Relaxed point defects in Ga8BiAs7 (F-43m)

Each is one defect in a periodic cell, named by the atoms that it adds and removes. Nearby atoms may have rearranged, and its site needn't be the most stable one. Unless it was free, the lattice is the bulk crystal's, which may come from another functional.

W in place of one Ga atom (As28Bi4Ga31W, charge -1), loosely relaxed in r2SCAN:
64
Lattice="0 11.5072 0 -11.5072 0 0 0 0 11.5072" pbc="T T T"
As -5.745 0.009 0.005
As -11.498 5.761 0.005
As -2.873 8.633 0.004
Ga -4.315 1.442 1.426
Ga -1.431 4.328 1.431
Ga -10.063 7.191 1.426
Ga -7.178 10.077 1.431
Ga -9.995 1.513 1.507
Ga -7.262 4.243 1.504
Ga -4.239 7.269 1.511
Ga -1.509 9.996 1.506
As -8.626 0.003 2.875
As -2.868 0.013 2.864
As -11.504 2.882 2.875
As -5.749 2.877 2.867
As -8.629 5.757 2.867
As -2.87 5.755 2.873
As -11.493 8.638 2.864
As -5.753 8.638 2.873
Ga -7.251 1.509 4.238
Ga -9.996 4.256 4.239
Ga -1.496 7.272 4.225
Ga -4.234 10.011 4.226
Ga -1.428 1.435 4.318
Ga -4.33 4.326 4.33
Ga -7.18 7.175 4.331
Ga -10.072 10.079 4.319
As -11.496 0.011 5.75
As -8.622 2.883 5.735
As -2.884 2.856 5.747
As -8.65 8.623 5.746
As -2.882 8.625 5.749
Bi -0.021 5.739 5.762
As -5.708 5.797 5.803
Bi -5.768 11.486 5.762
Ga -10.062 1.444 7.177
Ga -7.179 4.328 7.173
W -4.305 7.202 7.195
Ga -1.426 10.08 7.178
Ga -4.247 1.497 7.264
Ga -1.543 4.219 7.274
Ga -10.01 7.26 7.264
Ga -7.285 9.962 7.274
As -8.624 0.008 8.62
As -2.871 0.001 8.633
As -11.498 2.88 8.62
As -5.753 2.869 8.631
As -8.639 5.753 8.63
As -2.91 5.774 8.607
As -11.505 8.637 8.634
As -5.732 8.595 8.609
Ga -1.502 1.513 9.981
Ga -4.238 4.235 9.995
Ga -7.273 7.267 9.994
Ga -9.992 10.005 9.981
Ga -7.18 1.434 10.074
Ga -10.073 4.326 10.075
Ga -1.441 7.175 10.075
Ga -4.331 10.066 10.075
Bi 0.001 0 11.503
As -8.629 2.878 11.504
As -2.863 2.878 11.499
Bi -5.752 5.755 11.504
As -8.627 8.644 11.499

W in place of one Ga atom (As28Bi4Ga31W, charge -3), loosely relaxed in r2SCAN:
64
Lattice="0 11.5072 0 -11.5072 0 0 0 0 11.5072" pbc="T T T"
As -5.726 0.011 0.001
As -2.841 2.879 0.002
Bi -5.774 5.723 0.012
As -11.484 5.769 0.001
As -2.867 8.626 0.009
As -8.617 8.656 0.003
Bi -0.02 11.48 0.018
Ga -4.299 1.443 1.423
Ga -1.421 4.326 1.443
Ga -10.044 7.188 1.422
Ga -7.171 10.077 1.443
Ga -9.992 1.502 1.504
Ga -7.278 4.207 1.544
Ga -4.242 7.252 1.508
Ga -1.532 9.959 1.547
As -2.862 0.022 2.862
As -11.497 2.873 2.881
As -5.728 2.864 2.876
As -2.872 5.744 2.887
As -8.625 5.759 2.874
As -11.465 8.631 2.858
As -5.755 8.619 2.885
As -8.623 11.504 2.884
Ga -1.459 7.254 4.21
Ga -4.246 10.03 4.21
Ga -1.427 1.424 4.33
Ga -7.244 1.494 4.252
Ga -10.003 4.252 4.251
Ga -10.072 10.067 4.332
Ga -4.355 4.33 4.376
Ga -7.163 7.131 4.377
As -8.614 2.882 5.725
As -2.875 2.852 5.746
As -8.639 8.618 5.745
As -2.778 8.717 5.655
As -11.477 0.019 5.753
Bi -0.054 5.699 5.799
Bi -5.797 11.441 5.798
As -5.654 5.836 5.893
W -4.195 7.296 7.107
Ga -10.044 1.446 7.177
Ga -7.162 4.337 7.165
Ga -1.399 10.092 7.194
Ga -4.252 1.488 7.256
Ga -1.614 4.213 7.348
Ga -10.009 7.247 7.255
Ga -7.276 9.875 7.35
As -8.61 0.009 8.612
As -11.481 2.881 8.612
As -5.74 2.879 8.635
As -8.617 5.759 8.636
As -3.017 5.82 8.588
As -5.665 8.479 8.592
As -11.503 8.62 8.644
As -2.872 11.5 8.638
Ga -1.491 1.51 9.985
Ga -4.22 4.235 10.004
Ga -7.259 7.281 10.004
Ga -9.989 10.008 9.988
Ga -7.173 1.423 10.075
Ga -10.072 4.324 10.075
Ga -1.478 7.138 10.064
Ga -4.349 10.024 10.067
As -8.623 2.872 11.5

W in place of one Ga atom (As28Bi4Ga31W, charge -2, atomic moments summing to 0.7 μB), loosely relaxed in r2SCAN:
64
Lattice="0 11.5072 0 -11.5072 0 0 0 0 11.5072" pbc="T T T"
As -5.739 0.011 0.003
As -2.855 2.877 0.001
As -11.496 5.767 0.003
As -2.875 8.631 0.007
As -8.63 8.652 0.001
Ga -4.312 1.445 1.424
Ga -1.429 4.328 1.436
Ga -10.061 7.194 1.424
Ga -7.178 10.078 1.436
Ga -9.995 1.512 1.503
Ga -7.263 4.244 1.507
Ga -4.246 7.261 1.508
Ga -1.518 9.988 1.514
As -8.63 0.001 2.876
As -2.867 0.019 2.86
As -11.506 2.877 2.876
As -5.744 2.879 2.864
As -2.88 5.748 2.879
As -8.627 5.762 2.865
As -11.487 8.639 2.859
As -5.759 8.627 2.879
Ga -7.254 1.509 4.234
Ga -9.998 4.253 4.235
Ga -1.49 7.269 4.21
Ga -4.238 10.017 4.21
Ga -1.431 1.43 4.325
Ga -10.076 10.075 4.325
Ga -4.35 4.33 4.358
Ga -7.177 7.156 4.358
As -8.626 2.88 5.725
As -2.833 8.674 5.702
As -11.492 0.015 5.752
As -2.877 2.859 5.751
Bi -0.03 5.732 5.764
As -8.647 8.63 5.751
Bi -5.774 11.477 5.764
As -5.687 5.82 5.855
W -4.255 7.251 7.147
Ga -10.059 1.447 7.174
Ga -7.175 4.332 7.163
Ga -1.418 10.089 7.185
Ga -4.248 1.496 7.263
Ga -1.561 4.23 7.3
Ga -10.011 7.258 7.263
Ga -7.276 9.945 7.3
As -8.624 0.012 8.618
As -11.494 2.882 8.618
As -5.751 2.876 8.631
As -8.631 5.756 8.63
As -2.964 5.792 8.588
As -5.714 8.542 8.589
As -0.005 8.627 8.64
As -2.879 11.501 8.639
Ga -1.503 1.513 9.982
Ga -4.224 4.229 9.991
Ga -7.278 7.283 9.991
Ga -9.994 10.004 9.982
Ga -7.177 1.431 10.074
Ga -10.076 4.329 10.074
Ga -1.469 7.153 10.068
Ga -4.353 10.037 10.069
As -8.627 2.88 11.501
Bi -5.757 5.75 11.489
Bi -0.006 11.5 11.505

W in place of one Ga atom (As28Bi4Ga31W, atomic moments summing to 2.4 μB), loosely relaxed in r2SCAN:
64
Lattice="0 11.5072 0 -11.5072 0 0 0 0 11.5072" pbc="T T T"
Bi -11.432 0.074 0.03
Ga -4.331 1.423 1.433
Ga -1.454 4.313 1.425
Ga -10.084 7.175 1.433
Ga -7.193 10.052 1.425
Ga -7.25 4.256 1.49
Ga -4.224 7.282 1.499
Ga -1.48 10.027 1.502
W -9.871 1.635 1.584
As -0.059 2.823 2.912
As -5.764 2.874 2.87
As -8.633 5.742 2.87
As -2.888 5.753 2.874
As -5.754 8.618 2.874
As -0.004 8.625 2.876
As -8.683 11.447 2.912
As -2.882 11.503 2.876
Ga -7.29 1.51 4.224
Ga -9.996 4.216 4.224
Ga -1.518 7.258 4.235
Ga -4.248 9.988 4.235
Ga -4.335 4.316 4.32
Ga -7.19 7.172 4.32
Ga -1.493 1.42 4.373
Ga -10.087 10.014 4.374
Bi -5.753 0.006 5.743
Bi -11.5 5.754 5.743
As -2.88 8.626 5.75
As -8.636 2.87 5.755
As -2.909 2.889 5.778
As -5.758 5.749 5.753
As -8.617 8.597 5.778
As -0.014 11.493 5.757
Ga -10.084 1.423 7.177
Ga -7.19 4.316 7.178
Ga -4.322 7.184 7.183
Ga -1.438 10.068 7.19
Ga -4.244 1.516 7.274
Ga -1.52 4.256 7.254
Ga -9.99 7.262 7.275
Ga -7.251 9.987 7.254
As -5.746 2.885 8.615
As -0.008 2.881 8.608
As -8.621 5.76 8.615
As -2.875 5.761 8.631
As -5.745 8.632 8.631
As -0.002 8.634 8.641
As -8.626 11.499 8.608
As -2.872 11.504 8.641
Ga -7.16 1.42 10.019
Ga -1.505 1.53 9.994
Ga -4.244 4.248 9.983
Ga -10.087 4.346 10.019
Ga -7.258 7.262 9.983
Ga -9.976 10.001 9.994
Ga -1.435 7.185 10.081
Ga -4.322 10.072 10.081
As -8.585 2.922 11.393
As -2.894 2.87 11.5
As -0.004 5.739 11.503
Bi -5.735 5.771 11.496
As -8.636 8.613 11.501
As -2.854 8.653 11.502
As -5.768 11.503 11.503

W in place of one Ga atom (As28Bi4Ga31W, charge +2, atomic moments summing to 0.9 μB), loosely relaxed in r2SCAN:
64
Lattice="0 11.5072 0 -11.5072 0 0 0 0 11.5072" pbc="T T T"
Ga -4.332 1.422 1.426
Ga -1.494 4.362 1.371
Ga -10.087 7.173 1.429
Ga -7.169 10.036 1.382
Ga -4.23 7.294 1.5
Ga -1.506 9.995 1.53
W -9.934 1.6 1.603
Ga -7.246 4.245 1.56
As -5.742 2.859 2.884
As -0.082 2.881 2.88
As -8.637 5.756 2.87
As -2.903 5.75 2.868
As -5.77 8.619 2.868
As -0.006 8.607 2.872
As -8.61 11.478 2.894
As -2.898 11.497 2.868
Ga -9.959 4.222 4.234
Ga -1.53 7.254 4.235
Ga -4.239 9.963 4.234
Ga -7.241 1.518 4.267
Ga -4.332 4.318 4.322
Ga -7.189 7.172 4.316
Ga -10.104 10.023 4.343
Ga -1.496 1.393 4.36
Bi -0.01 5.729 5.731
As -5.757 5.753 5.749
As -8.627 8.616 5.749
As -0.011 11.493 5.748
As -8.629 2.861 5.761
As -2.895 2.877 5.761
As -2.879 8.615 5.751
Bi -5.741 11.475 5.756
Ga -10.085 1.424 7.169
Ga -7.185 4.321 7.171
Ga -4.325 7.182 7.176
Ga -10.001 7.263 7.25
Ga -1.443 10.069 7.176
Ga -4.242 1.506 7.27
Ga -1.524 4.247 7.258
Ga -7.257 9.971 7.257
As -5.756 2.881 8.615
As -0.001 2.875 8.605
As -8.625 5.755 8.612
As -2.877 5.763 8.617
As -5.742 8.627 8.624
As -0.012 8.636 8.623
As -8.635 11.501 8.601
As -2.862 11.503 8.637
Ga -7.152 1.387 10.014
Ga -1.521 1.552 9.978
Ga -4.237 4.251 9.961
Ga -10.12 4.371 10.013
Ga -7.264 7.278 9.967
Ga -9.944 9.957 9.955
Ga -1.434 7.188 10.055
Ga -4.32 10.079 10.057
Bi -11.427 0.064 11.503
As -8.667 2.837 11.452
As -2.903 2.87 11.498
Bi -5.774 5.734 11.482
As -0.012 5.762 11.493
As -8.641 8.604 11.504
As -2.86 8.65 11.478
As -5.754 11.498 11.494

W in place of one Ga atom (As28Bi4Ga31W, charge +2, atomic moments summing to 1 μB), loosely relaxed in HSE06:
64
Lattice="0 11.5072 0 -11.5072 0 0 0 0 11.5072" pbc="T T T"
Bi -11.403 0.093 0.006
As -8.639 8.61 0.001
Ga -4.33 1.422 1.426
Ga -1.489 4.363 1.372
Ga -10.087 7.174 1.427
Ga -7.156 10.035 1.377
Ga -4.235 7.281 1.505
Ga -1.503 9.997 1.529
W -9.925 1.597 1.611
Ga -7.268 4.231 1.56
As -5.746 2.86 2.877
As -0.062 2.869 2.872
As -2.895 5.749 2.875
As -8.642 5.755 2.869
As -5.765 8.62 2.873
As -0.001 8.613 2.869
As -8.628 11.474 2.878
As -2.893 11.5 2.864
Ga -9.961 4.224 4.237
Ga -1.521 7.256 4.239
Ga -4.241 9.976 4.237
Ga -7.257 1.525 4.252
Ga -4.332 4.315 4.319
Ga -7.192 7.173 4.314
Ga -10.111 10.025 4.349
Ga -1.494 1.39 4.357
Bi -0.01 5.727 5.734
As -5.757 5.751 5.743
As -8.627 8.62 5.749
As -2.881 8.618 5.747
As -0.01 11.498 5.75
As -8.629 2.864 5.76
As -2.891 2.878 5.756
Bi -5.753 11.486 5.751
Ga -10.083 1.424 7.168
Ga -7.185 4.323 7.172
Ga -4.326 7.181 7.173
Ga -10 7.259 7.247
Ga -1.442 10.067 7.171
Ga -4.242 1.509 7.265
Ga -1.526 4.244 7.261
Ga -7.259 9.975 7.26
As -11.506 2.871 8.608
As -5.753 2.884 8.616
As -8.623 5.758 8.614
As -2.879 5.765 8.62
As -5.742 8.625 8.625
As -0.008 8.636 8.62
As -8.637 11.504 8.606
As -2.864 11.501 8.629
Ga -7.143 1.383 10.013
Ga -1.526 1.553 9.976
Ga -4.235 4.248 9.973
Ga -10.124 4.372 10.01
Ga -7.262 7.274 9.979
Ga -9.95 9.965 9.965
Ga -1.434 7.191 10.054
Ga -4.317 10.076 10.056
As -8.697 2.807 11.445
As -2.897 2.868 11.503
Bi -5.782 5.723 11.491
As -0.01 5.764 11.492
As -2.863 8.646 11.484
As -5.745 11.5 11.492

W in place of one Ga atom (As28Bi4Ga31W, charge +1, atomic moments summing to 1.8 μB), loosely relaxed in HSE06:
64
Lattice="0 11.5072 0 -11.5072 0 0 0 0 11.5072" pbc="T T T"
Bi -11.457 0.05 0.004
Ga -4.328 1.427 1.431
Ga -1.473 4.35 1.397
Ga -10.079 7.178 1.431
Ga -7.156 10.033 1.397
Ga -7.267 4.239 1.507
Ga -4.239 7.267 1.496
Ga -1.501 10.005 1.521
W -9.956 1.551 1.615
As -2.885 0 2.872
As -5.749 2.881 2.865
As -0.05 2.89 2.892
As -8.625 5.757 2.865
As -2.886 5.76 2.879
As -5.746 8.62 2.879
As 0 8.622 2.872
As -8.616 11.456 2.892
Ga -7.262 1.539 4.235
Ga -9.967 4.244 4.235
Ga -1.516 7.267 4.241
Ga -4.239 9.99 4.241
Ga -4.327 4.32 4.316
Ga -7.187 7.179 4.316
Ga -1.481 1.407 4.356
Ga -10.1 10.026 4.356
Bi -5.754 0 5.744
Bi -11.506 5.752 5.744
As -8.633 2.874 5.756
As -2.891 2.882 5.761
As -5.753 5.753 5.751
As -8.624 8.616 5.761
As -2.877 8.629 5.755
As -0.007 11.5 5.757
Ga -10.079 1.428 7.176
Ga -7.186 4.321 7.179
Ga -4.321 7.186 7.181
Ga -1.436 10.07 7.185
Ga -4.247 1.513 7.271
Ga -1.516 4.251 7.257
Ga -9.993 7.259 7.271
Ga -7.256 9.991 7.257
As -8.626 0.002 8.611
As -11.505 2.881 8.611
As -5.757 2.882 8.627
As -8.625 5.75 8.627
As -2.874 5.763 8.626
As -5.744 8.633 8.626
As -0.002 8.637 8.635
As -2.869 11.505 8.635
Ga -7.169 1.408 10.045
Ga -1.521 1.552 9.978
Ga -4.242 4.25 9.982
Ga -10.098 4.338 10.045
Ga -7.257 7.264 9.982
Ga -9.955 9.986 9.978
Ga -1.434 7.193 10.073
Ga -4.314 10.072 10.073
As -8.659 2.847 11.491
As -2.893 2.875 11.505
Bi -5.755 5.751 11.496
As -0.004 5.757 11.5
As -8.632 8.614 11.505
As -2.862 8.645 11.506
As -5.749 11.503 11.5

W in place of one Ga atom (As28Bi4Ga31W, atomic moments summing to 2.5 μB), loosely relaxed in HSE06:
64
Lattice="0 11.5072 0 -11.5072 0 0 0 0 11.5072" pbc="T T T"
As -2.884 2.868 -0.001
As -0.009 5.74 0.001
As -8.638 8.622 -0.001
As -2.851 8.655 0.009
As -5.766 11.498 0.001
Bi -11.407 0.1 0.06
Ga -4.331 1.423 1.431
Ga -1.443 4.303 1.435
Ga -10.083 7.175 1.431
Ga -7.203 10.064 1.435
Ga -7.267 4.24 1.483
Ga -4.228 7.278 1.501
Ga -1.468 10.039 1.501
W -9.863 1.643 1.566
As -0.051 2.798 2.9
As -5.769 2.87 2.864
As -8.636 5.738 2.864
As -2.884 5.749 2.873
As -5.757 8.622 2.873
As -0.002 8.625 2.871
As -8.709 11.456 2.9
As -2.881 11.505 2.871
Ga -7.3 1.507 4.214
Ga -10 4.206 4.214
Ga -1.514 7.26 4.234
Ga -4.247 9.992 4.234
Ga -4.339 4.313 4.314
Ga -7.194 7.168 4.314
Ga -1.487 1.415 4.366
Ga -10.091 10.019 4.367
Bi -5.757 0.009 5.742
Bi -11.497 5.749 5.741
As -8.64 2.866 5.75
As -2.905 2.886 5.768
As -5.756 5.75 5.753
As -8.62 8.602 5.768
As -2.877 8.629 5.75
As -0.013 11.493 5.758
Ga -10.085 1.422 7.177
Ga -7.192 4.313 7.174
Ga -4.319 7.187 7.184
Ga -1.437 10.069 7.194
Ga -4.241 1.518 7.272
Ga -1.519 4.249 7.256
Ga -9.989 7.265 7.272
Ga -7.258 9.988 7.256
As -2.872 0 8.643
As -5.746 2.883 8.614
As -0.002 2.879 8.614
As -8.623 5.76 8.614
As -2.874 5.761 8.633
As -5.745 8.633 8.633
As 0.001 8.635 8.643
As -8.627 11.505 8.614
Ga -7.155 1.417 10.025
Ga -1.494 1.524 10.004
Ga -4.24 4.243 9.989
Ga -10.09 4.352 10.025
Ga -7.264 7.266 9.989
Ga -9.982 10.012 10.004
Ga -1.435 7.189 10.086
Ga -4.318 10.071 10.086
As -8.593 2.914 11.378
Bi -5.742 5.764 11.501

W in place of one Ga atom (As28Bi4Ga31W, charge +3), loosely relaxed in HSE06:
64
Lattice="0 11.5072 0 -11.5072 0 0 0 0 11.5072" pbc="T T T"
As -2.897 2.861 0.015
As -8.645 8.609 0.015
Bi -11.337 0.168 0.101
Ga -4.333 1.416 1.442
Ga -1.497 4.381 1.372
Ga -10.09 7.173 1.442
Ga -7.125 10.009 1.372
Ga -4.225 7.282 1.499
Ga -1.5 10.006 1.548
Ga -7.242 4.264 1.578
W -9.869 1.638 1.681
As -2.892 0 2.877
As -5.731 2.877 2.878
As -0.083 2.857 2.855
As -8.63 5.775 2.878
As -2.896 5.757 2.879
As -5.749 8.611 2.879
As 0.001 8.615 2.876
As -8.649 11.424 2.855
Ga -7.276 1.561 4.224
Ga -9.946 4.23 4.224
Ga -1.533 7.265 4.244
Ga -4.241 9.973 4.244
Ga -4.325 4.326 4.329
Ga -7.18 7.181 4.329
Ga -1.503 1.377 4.387
Ga -10.129 10.003 4.386
Bi -0.021 5.716 5.718
Bi -5.791 11.486 5.719
As -8.638 2.868 5.76
As -2.89 2.883 5.766
As -5.751 5.755 5.752
As -8.624 8.616 5.766
As -2.881 8.625 5.76
As -0.011 11.495 5.769
Ga -10.08 1.426 7.168
Ga -4.258 1.503 7.246
Ga -7.185 4.322 7.163
Ga -10.003 7.248 7.246
Ga -4.323 7.183 7.177
Ga -1.443 10.063 7.186
Ga -1.522 4.242 7.272
Ga -7.265 9.985 7.272
As -8.637 0.019 8.62
As -11.488 2.869 8.62
As -5.758 2.88 8.613
As -8.627 5.748 8.613
As -2.867 5.773 8.624
As -5.733 8.64 8.624
As -0.008 8.637 8.63
As -2.869 11.499 8.63
Ga -4.226 4.241 9.946
Ga -7.265 7.28 9.946
Ga -7.12 1.378 10.023
Ga -1.543 1.575 9.953
Ga -10.129 4.387 10.023
Ga -9.931 9.963 9.953
Ga -1.431 7.199 10.066
Ga -4.307 10.075 10.066
As -8.694 2.812 11.48
Bi -5.772 5.734 11.48
As -0.01 5.771 11.503
As -2.846 8.66 11.492
As -5.735 11.496 11.503

W in place of one Ga atom (As28Bi4Ga31W, charge -1, atomic moments summing to 1.7 μB), relaxed in HSE06:
64
Lattice="0 11.5072 0 -11.5072 0 0 0 0 11.5072" pbc="T T T"
Bi -11.19 0.196 0.198
Bi -6.016 5.457 0.278
Ga -4.309 1.454 1.427
Ga -1.531 4.429 1.381
Ga -10.06 7.24 1.416
Ga -4.358 7.236 1.392
Ga -1.424 10.08 1.423
Ga -7.23 10.169 1.443
W -9.834 2.108 1.77
Ga -7.723 3.724 1.901
As -11.491 8.675 2.85
As -5.743 8.696 2.834
As -2.872 11.494 2.842
As -8.639 0.187 2.886
As -0.288 2.825 2.903
As -8.608 5.839 2.871
As -2.914 5.851 2.86
As -5.702 2.822 2.958
Ga -9.813 4.056 4.066
Ga -1.427 7.246 4.23
Ga -4.177 9.956 4.228
Ga -4.317 4.365 4.305
Ga -7.158 7.256 4.289
Ga -10.041 10.145 4.256
Ga -7.121 1.402 4.377
Ga -1.578 1.375 4.435
Bi -11.442 5.588 5.64
As -11.503 0.012 5.748
As -5.75 5.797 5.738
As -8.636 8.658 5.697
As -8.538 2.842 5.781
As -2.945 2.9 5.785
As -2.808 8.603 5.76
Bi -5.628 11.385 5.885
Ga -10.064 1.451 7.173
Ga -7.165 4.354 7.189
Ga -9.996 7.241 7.167
Ga -4.304 7.201 7.195
Ga -1.412 10.088 7.206
Ga -4.188 1.521 7.346
Ga -1.548 4.258 7.258
Ga -7.274 9.902 7.288
As -5.712 2.919 8.614
As -0.022 2.891 8.592
As -8.604 5.823 8.594
As -11.484 8.631 8.613
As -8.625 11.47 8.572
As -2.79 0.023 8.715
As -2.896 5.763 8.654
As -5.748 8.581 8.689
Ga -7.15 1.409 9.937
Ga -10.102 4.391 9.946
Ga -9.989 10.034 10.019
Ga -1.375 1.51 10.113
Ga -4.326 4.339 10.078
Ga -7.178 7.157 10.113
Ga -1.442 7.219 10.06
Ga -4.311 10.086 10.078
As -8.654 2.859 11.197
As -5.761 0.039 11.485
As -2.876 2.899 11.488
As -11.494 5.784 11.485
As -8.594 8.655 11.494
As -2.876 8.652 11.505

W in place of one Ga atom (As28Bi4Ga31W, charge -3), relaxed in HSE06:
64
Lattice="0 11.5072 0 -11.5072 0 0 0 0 11.5072" pbc="T T T"
As -11.503 5.763 0.011
As -8.605 8.651 0.009
As -2.858 8.683 0.008
Bi -11.168 0.214 0.15
Bi -5.994 5.483 0.287
Ga -4.348 1.475 1.437
Ga -1.572 4.381 1.387
Ga -4.344 7.265 1.402
Ga -1.408 10.139 1.42
Ga -10.068 7.235 1.457
Ga -7.308 10.224 1.519
W -9.879 2.148 1.74
Ga -7.775 3.79 1.854
As -0.375 2.706 2.807
As -5.737 8.719 2.834
As -2.873 0.025 2.856
As -8.725 0.321 2.901
As -8.64 5.861 2.948
As -2.919 5.855 2.861
As -11.505 8.705 2.858
As -5.752 2.851 2.96
Ga -9.618 3.694 3.868
Ga -1.372 7.191 4.244
Ga -4.141 9.936 4.217
Ga -10.011 10.179 4.247
Ga -4.345 4.377 4.31
Ga -7.156 7.282 4.294
Ga -7.104 1.364 4.398
Ga -1.594 1.424 4.48
Bi -11.302 5.455 5.484
As -8.625 8.661 5.706
As -0.001 0.027 5.753
As -2.958 2.958 5.821
As -5.755 5.823 5.756
As -2.776 8.578 5.753
As -8.476 2.823 5.851
Bi -5.591 11.36 5.89
Ga -10.011 7.177 7.102
Ga -10.065 1.456 7.19
Ga -7.15 4.369 7.228
Ga -1.493 4.362 7.213
Ga -4.296 7.216 7.21
Ga -1.405 10.083 7.209
Ga -4.193 1.544 7.346
Ga -7.28 9.903 7.292
As -5.718 2.914 8.626
As -0.039 2.918 8.583
As -8.616 5.826 8.605
As -11.482 8.59 8.586
As -8.635 11.456 8.581
As -2.816 0.018 8.699
As -2.888 5.776 8.667
As -5.754 8.588 8.705
Ga -7.174 1.407 9.95
Ga -10.098 4.371 9.973
Ga -10.005 9.995 10.008
Ga -1.384 1.491 10.085
Ga -4.333 4.331 10.069
Ga -7.197 7.161 10.129
Ga -1.436 7.213 10.085
Ga -4.328 10.098 10.102
As -8.594 2.899 11.208
As -5.794 0.036 11.506
As -2.904 2.885 11.457

W in place of one Ga atom (As28Bi4Ga31W, charge -2, atomic moments summing to 2.4 μB), relaxed in HSE06:
64
Lattice="0 11.5072 0 -11.5072 0 0 0 0 11.5072" pbc="T T T"
As -2.893 8.649 0.005
Bi -11.265 0.199 0.204
Bi -6 5.483 0.281
Ga -4.313 1.461 1.427
Ga -1.529 4.377 1.4
Ga -4.342 7.229 1.427
Ga -10.088 7.254 1.433
Ga -1.461 10.074 1.442
Ga -7.23 10.144 1.45
W -9.738 1.992 1.709
Ga -7.716 3.785 1.887
As -8.618 0.122 2.934
As -0.233 2.859 2.883
As -2.891 5.84 2.875
As -8.652 5.882 2.906
As -5.75 8.68 2.854
As -0.017 8.677 2.869
As -2.888 11.504 2.859
As -5.709 2.83 2.956
Ga -9.669 3.818 3.838
Ga -4.176 9.948 4.231
Ga -4.309 4.361 4.311
Ga -1.386 7.192 4.292
Ga -7.188 7.264 4.319
Ga -10.052 10.115 4.289
Ga -7.102 1.39 4.388
Ga -1.539 1.427 4.376
Bi -11.282 5.545 5.58
As -0.009 0.024 5.738
As -5.758 5.797 5.744
As -8.65 8.653 5.748
As -8.533 2.83 5.781
As -2.907 2.926 5.783
As -2.808 8.591 5.757
Bi -5.612 11.377 5.9
Ga -10.079 1.462 7.17
Ga -7.194 4.368 7.193
Ga -1.495 4.359 7.204
Ga -4.312 7.208 7.199
Ga -10.059 7.252 7.2
Ga -1.423 10.094 7.198
Ga -4.176 1.551 7.327
Ga -7.289 9.921 7.306
As -5.725 2.929 8.596
As -0.042 2.913 8.576
As -8.624 5.841 8.605
As 0.001 8.665 8.644
As -8.646 11.486 8.588
As -2.808 0.027 8.702
As -2.902 5.769 8.651
As -5.762 8.586 8.697
Ga -7.15 1.416 9.933
Ga -10.118 4.395 9.947
Ga -10.019 10.062 10.044
Ga -1.395 1.515 10.087
Ga -4.34 4.341 10.063
Ga -7.196 7.163 10.123
Ga -1.455 7.219 10.069
Ga -4.321 10.09 10.08
As -8.61 2.91 11.183
As -5.772 0.038 11.491
As -2.898 2.903 11.463
As -0.007 5.779 11.498
As -8.617 8.658 11.498

V in place of one Ga atom (As28Bi4Ga31V, charge +2, atomic moments summing to 3.3 μB), relaxed in r2SCAN:
64
Lattice="0 11.5072 0 -11.5072 0 0 0 0 11.5072" pbc="T T T"
As -5.759 0.002 0.006
As -2.869 2.861 0.02
As -11.504 5.748 0.006
As -8.646 8.637 0.02
Bi -0.003 11.503 0.007
Ga -4.325 1.422 1.433
Ga -1.423 4.324 1.43
Ga -10.084 7.182 1.433
Ga -7.182 10.083 1.43
Ga -9.972 1.534 1.509
Ga -7.269 4.237 1.507
Ga -4.217 7.289 1.51
Ga -1.516 9.99 1.508
As -2.867 0.008 2.869
As -5.747 2.879 2.866
As -0.005 2.872 2.877
As -2.875 5.744 2.876
As -8.627 5.759 2.866
As -11.499 8.64 2.869
As -5.763 8.631 2.876
As -8.634 11.501 2.878
Ga -7.263 1.534 4.214
Ga -9.972 4.243 4.214
Ga -1.514 7.306 4.212
Ga -4.2 9.992 4.212
Ga -1.426 1.426 4.322
Ga -4.324 4.318 4.318
Ga -7.189 7.183 4.318
Ga -10.081 10.081 4.323
As -2.874 2.873 5.74
As -5.762 5.744 5.742
Bi -0.007 5.748 5.748
As -8.633 8.633 5.74
Bi -5.758 11.499 5.748
As 0.001 0.001 5.752
As -8.637 2.869 5.757
As -2.888 8.618 5.776
Ga -10.08 1.426 7.18
Ga -7.191 4.316 7.173
V -4.344 7.162 7.225
Ga -1.425 10.082 7.174
Ga -4.216 1.528 7.262
Ga -1.502 4.217 7.262
Ga -9.979 7.29 7.262
Ga -7.289 10.005 7.262
As -8.632 0.017 8.63
As -11.489 2.874 8.63
As -5.762 2.871 8.632
As -8.636 5.745 8.632
As -2.847 5.738 8.637
As -0.007 8.631 8.633
As -5.768 8.66 8.636
As -2.876 11.499 8.633
Ga -1.506 1.53 9.97
Ga -4.2 4.22 9.981
Ga -7.286 7.307 9.98
Ga -9.976 10 9.969
Ga -7.182 1.432 10.08
Ga -10.075 4.325 10.08
Ga -1.419 7.181 10.086
Ga -4.326 10.088 10.086
As -8.627 2.879 11.496
Bi -5.76 5.747 11.502
As -2.875 8.632 11.495
